Relaxed structures: I41/amd TiO2(112) on Cmm2 V2MoO8(010)

1 cell of TiO2(112) on 2 of V2MoO8(010), with [1-10] along [10-1]; the film is strained by +4.7% and −4.5% in the plane and −0.2% along its normal. The learned potential PET-MAD placed the film on the substrate, for up to three pairs of terminations. DFT then relaxed up to 6 Å on each side of the interface, with the rest of the substrate held and the rest of the film rigid, and the same atoms of each slab alone.

The interface (6 Mo, 80 O, 16 Ti and 12 V atoms), relaxed in r2SCAN+rVV10:
114
Lattice="3.6542 3.9991 0 -3.6542 3.9991 0 0 0 60.48" pbc="T T F"
O -1.95 3.449 7.199
O 1.704 3.449 7.199
O -0.066 1.367 7.366
O -0.066 5.366 7.366
V 0.068 3.779 7.603
V 0.068 7.778 7.603
O -0.001 3.598 9.338
O -0.001 7.597 9.338
O -0.086 1.61 11.209
O -1.883 3.528 11.216
O 1.772 3.528 11.216
Mo -0.13 3.912 11.208
Mo 3.525 3.913 11.208
O -0.086 5.609 11.209
O 0 3.604 13.074
O 0 7.604 13.074
O 0 1.577 14.798
V 0 3.973 14.807
O 0 5.576 14.798
V 0 7.972 14.807
O -1.827 3.65 15.209
O 1.827 3.65 15.209
O 0 3.65 16.786
O 0 7.649 16.786
V -1.827 3.973 17.188
V 1.827 3.973 17.188
O -1.827 5.576 17.196
O 1.827 5.576 17.196
O -1.827 3.604 18.92
O 1.827 3.604 18.92
O 0 3.535 20.797
Mo -1.827 3.897 20.797
Mo 1.827 3.897 20.797
O -1.827 5.602 20.797
O 1.827 5.603 20.797
O 0 7.534 20.797
O -1.827 3.604 22.673
O 1.827 3.604 22.673
V -1.827 3.973 24.406
V 1.827 3.973 24.406
O -1.827 5.576 24.398
O 1.827 5.576 24.398
O 0 3.65 24.808
O 0 7.649 24.808
O -1.827 3.65 26.385
O 1.827 3.65 26.385
O 0 1.577 26.795
V 0 3.973 26.787
O 0 5.576 26.795
V 0 7.972 26.787
O 0 3.604 28.519
O 0 7.604 28.519
O 1.937 3.204 30.264
O 0.576 5.595 30.296
O -0.211 1.605 30.423
Mo -3.482 3.943 30.359
Mo 0.319 3.915 30.37
O -1.715 3.974 30.464
O -0.144 7.399 32.164
O 0.251 3.721 32.26
O -1.629 2.169 32.915
O 1.073 1.322 33.175
V -2.6 3.361 33.476
V 0.277 2.694 33.714
O -1.163 3.892 34.64
O 1.436 3.485 34.69
O 0.305 6.748 34.94
O -0.501 1.608 35.204
Ti 2.676 3.975 36.014
Ti -1.668 2.881 36.151
O -2.965 4.088 37.051
O 1.64 5.163 37.094
O 2.026 2.66 37.335
O -0.607 3.69 37.444
Ti -1.857 5.013 38.292
Ti 1.002 3.922 38.481
O -0.207 5.263 39.299
O 0.737 2.221 39.399
O -2.49 3.757 39.71
O 2.106 4.697 39.805
Ti 0.901 6.082 40.651
Ti 0.088 0.963 40.771
O -1.129 2.331 41.622
O -0.177 7.279 41.728
O 0.219 4.807 42.019
O 1.173 1.759 42.122
Ti -0.048 3.121 42.98
Ti -0.861 6 43.1
O 1.577 3.369 43.951
O -1.125 4.318 44.057
O -0.73 1.846 44.348
O 0.224 6.797 44.451
Ti 2.658 4.16 45.309
Ti -1.809 3.039 45.428
O -3.026 4.407 46.28
O 1.58 5.356 46.386
O 1.976 2.884 46.677
O -0.725 3.836 46.78
Ti -1.945 5.198 47.638
Ti 0.896 4.077 47.758
O -0.283 5.46 48.597
O 0.637 2.381 48.704
O -2.567 3.912 48.99
O 2.033 4.856 49.08
Ti 0.881 6.272 49.927
Ti -0.061 1.062 50.082
O -1.166 2.442 50.988
O -0.209 7.399 51.067
O 0.286 4.94 51.228
O 1.152 1.816 51.325
Ti 0.052 3.459 52.193
Ti -1.085 6.074 52.346
O 1.603 3.309 53.249
O -1.032 4.438 53.266

The strained slab of I41/amd TiO2(112) alone (32 O and 16 Ti atoms), relaxed in r2SCAN+rVV10:
48
Lattice="3.6542 3.9991 0 -3.6542 3.9991 0 0 0 32" pbc="T T F"
O -0.81 1.701 6.941
O 0.214 6.851 6.947
Ti 2.885 4.067 7.855
Ti -1.894 2.691 7.994
O -3.025 4.324 8.9
O 1.506 5.217 8.965
O 2.002 2.745 9.125
O -0.69 3.717 9.207
Ti -1.796 5.074 10.12
Ti 0.931 3.879 10.275
O -0.229 5.293 11.12
O 0.717 2.243 11.213
O -2.488 3.768 11.5
O 2.087 4.692 11.598
Ti 0.902 6.074 12.45
Ti 0.089 0.954 12.57
O -1.128 2.323 13.422
O -0.176 7.271 13.528
O 0.22 4.799 13.818
O 1.174 1.751 13.921
Ti -0.047 3.113 14.779
Ti -0.86 5.992 14.899
O 1.578 3.361 15.751
O -1.124 4.31 15.857
O -0.729 1.838 16.147
O 0.225 6.788 16.25
Ti 2.659 4.151 17.108
Ti -1.808 3.031 17.228
O -3.025 4.399 18.08
O 1.581 5.348 18.186
O 1.977 2.876 18.476
O -0.724 3.827 18.579
Ti -1.944 5.19 19.437
Ti 0.897 4.069 19.557
O -0.282 5.451 20.397
O 0.638 2.372 20.504
O -2.566 3.903 20.79
O 2.034 4.847 20.88
Ti 0.882 6.264 21.726
Ti -0.06 1.054 21.882
O -1.165 2.434 22.787
O -0.208 7.391 22.867
O 0.287 4.931 23.027
O 1.153 1.808 23.125
Ti 0.053 3.451 23.993
Ti -1.084 6.066 24.145
O 1.604 3.301 25.049
O -1.031 4.429 25.065
